Relaxed surfaces of Ti3O4 (I4/mmm)

Miller indices refer to the conventional cell with roughly a = 4.1 Å, c = 8.2 Å. A slab's termination, or an adsorbate's site, needn't be the most stable one. Unless it was free, the lattice is the bulk crystal's, which may come from another functional.

A (100) slab (20 O and 15 Ti atoms), relaxed in r2SCAN:
35
Lattice="4.1247 0 0 0 8.1571 0 0 0 22.9495" pbc="T T F"
O 2.062 0 7.166
O 0 2.008 7.217
O 0 6.15 7.217
O 2.062 4.079 7.326
Ti 0 0 7.546
Ti 2.062 2.152 7.457
Ti 2.062 6.005 7.457
Ti 0 2.049 9.314
Ti 0 6.108 9.314
O 2.062 1.988 9.444
O 0 4.079 9.4
Ti 2.062 4.079 9.353
O 2.062 6.169 9.444
O 0 0 9.473
Ti 0 0 11.475
O 2.062 0 11.475
O 0 2.067 11.475
Ti 2.062 2.064 11.475
O 2.062 4.079 11.475
O 0 6.09 11.475
Ti 2.062 6.093 11.475
O 0 0 13.477
O 2.062 1.988 13.505
O 0 4.079 13.55
O 2.062 6.169 13.505
Ti 0 2.049 13.636
Ti 2.062 4.079 13.597
Ti 0 6.108 13.636
Ti 0 0 15.403
Ti 2.062 2.152 15.493
Ti 2.062 6.005 15.493
O 2.062 4.079 15.624
O 0 2.008 15.732
O 0 6.15 15.732
O 2.062 0 15.784

A (100) slab with TiO4 beyond the crystal's formula (48 O and 34 Ti atoms), relaxed in r2SCAN:
82
Lattice="8.1571 0 0 0 8.2495 0 0 0 25.0119" pbc="T T F"
O 0 1.82 7.005
O 0 6.467 7.026
O 4.079 2.136 7.246
O 1.971 4.142 7.24
O 6.186 4.142 7.24
O 4.079 6.152 7.292
O 1.982 0.023 7.393
O 6.175 0.023 7.393
Ti 2.121 2.221 7.379
Ti 6.037 2.221 7.379
Ti 2.116 6.069 7.404
Ti 6.041 6.069 7.404
Ti 0 0.026 7.542
Ti 1.935 4.145 9.248
Ti 6.222 4.145 9.248
Ti 4.079 2.128 9.252
Ti 4.079 6.161 9.31
O 0 0.021 9.447
Ti 2.078 0.028 9.412
O 4.079 0.021 9.38
Ti 6.079 0.028 9.412
O 1.998 2.08 9.397
O 6.16 2.08 9.397
O 4.079 4.142 9.352
O 1.989 6.213 9.414
O 6.168 6.213 9.414
O 0 4.14 9.516
O 4.079 2.077 11.402
O 2.062 4.132 11.383
O 6.096 4.132 11.383
Ti 0 0.012 11.46
O 2.091 0.011 11.487
O 6.066 0.011 11.487
O 0 2.062 11.505
Ti 2.079 2.089 11.545
Ti 6.078 2.089 11.545
Ti 0 4.127 11.547
O 0 6.2 11.493
Ti 2.039 6.183 11.508
O 4.079 6.188 11.467
Ti 6.118 6.183 11.508
Ti 2.04 0.004 13.504
Ti 6.117 0.004 13.504
Ti 4.079 2.06 13.465
Ti 2 4.099 13.467
O 4.079 4.125 13.507
Ti 6.157 4.099 13.467
O 1.988 6.176 13.525
O 6.169 6.176 13.525
O 0 8.248 13.545
O 4.079 8.237 13.519
O 2.017 2.055 13.628
O 6.14 2.055 13.628
O 0 4.11 13.61
Ti 4.079 6.176 13.552
O 4.079 2.047 15.496
O 2.081 4.107 15.615
O 6.076 4.107 15.615
O 0 6.166 15.632
Ti 2 6.159 15.6
O 4.079 6.166 15.565
Ti 6.157 6.159 15.6
O 2.089 8.223 15.598
O 6.068 8.223 15.598
Ti 0 0.026 15.702
O 0 2.045 15.659
Ti 2.143 2.042 15.764
Ti 6.014 2.042 15.764
Ti 0 4.059 15.759
Ti 4.079 6.161 17.47
Ti 1.962 0.119 17.608
Ti 6.195 0.119 17.608
Ti 1.958 3.966 17.633
Ti 6.199 3.966 17.633
O 2.097 6.164 17.619
O 6.06 6.164 17.619
O 0 0.035 17.719
O 2.108 2.046 17.772
O 6.049 2.046 17.772
O 0 4.051 17.766
O 4.079 4.367 18.007
O 4.079 7.969 17.986

A (100) slab with O2 beyond the crystal's formula (42 O and 30 Ti atoms), relaxed in r2SCAN:
72
Lattice="8.1571 0 0 0 8.2495 0 0 0 27.0742" pbc="T T F"
O 0 0 7.166
Ti 0 0 8.791
O 0 2.133 9.187
O 0 6.117 9.187
O 2.025 4.125 9.256
O 6.133 4.125 9.256
O 1.903 0 9.432
O 6.254 0 9.432
O 4.079 2.061 9.381
O 4.079 6.189 9.381
Ti 2.155 2.11 9.512
Ti 6.003 2.11 9.512
Ti 2.155 6.14 9.512
Ti 6.003 6.14 9.512
Ti 0 4.125 9.584
O 4.079 0 11.448
Ti 4.079 2.032 11.406
Ti 2.038 4.125 11.367
O 4.079 4.125 11.447
Ti 6.119 4.125 11.367
Ti 4.079 6.218 11.406
O 0 0 11.486
Ti 1.951 0 11.469
Ti 6.206 0 11.469
O 1.989 2.065 11.499
O 6.168 2.065 11.499
O 0 4.125 11.53
O 1.989 6.185 11.499
O 6.168 6.185 11.499
Ti 0 0 13.537
O 2.092 0 13.537
O 6.065 0 13.537
O 0 2.068 13.537
Ti 2.066 2.054 13.537
O 4.079 2.055 13.537
Ti 6.091 2.054 13.537
Ti 0 4.125 13.537
O 2.059 4.125 13.537
O 6.098 4.125 13.537
O 0 6.182 13.537
Ti 2.066 6.196 13.537
O 4.079 6.195 13.537
Ti 6.091 6.196 13.537
O 0 4.125 15.544
O 0 0 15.588
Ti 1.951 0 15.605
O 4.079 0 15.626
Ti 6.206 0 15.605
O 1.989 2.065 15.576
O 6.168 2.065 15.576
O 4.079 4.125 15.627
O 1.989 6.185 15.576
O 6.168 6.185 15.576
Ti 4.079 2.032 15.668
Ti 2.038 4.125 15.707
Ti 6.119 4.125 15.707
Ti 4.079 6.218 15.668
Ti 0 4.125 17.49
O 1.903 0 17.643
O 6.254 0 17.643
Ti 2.155 2.11 17.563
Ti 6.003 2.11 17.563
Ti 2.155 6.14 17.563
Ti 6.003 6.14 17.563
O 4.079 2.061 17.693
O 4.079 6.189 17.693
O 2.025 4.125 17.818
O 6.133 4.125 17.818
O 0 2.133 17.887
O 0 6.117 17.887
Ti 0 0 18.283
O 0 0 19.908
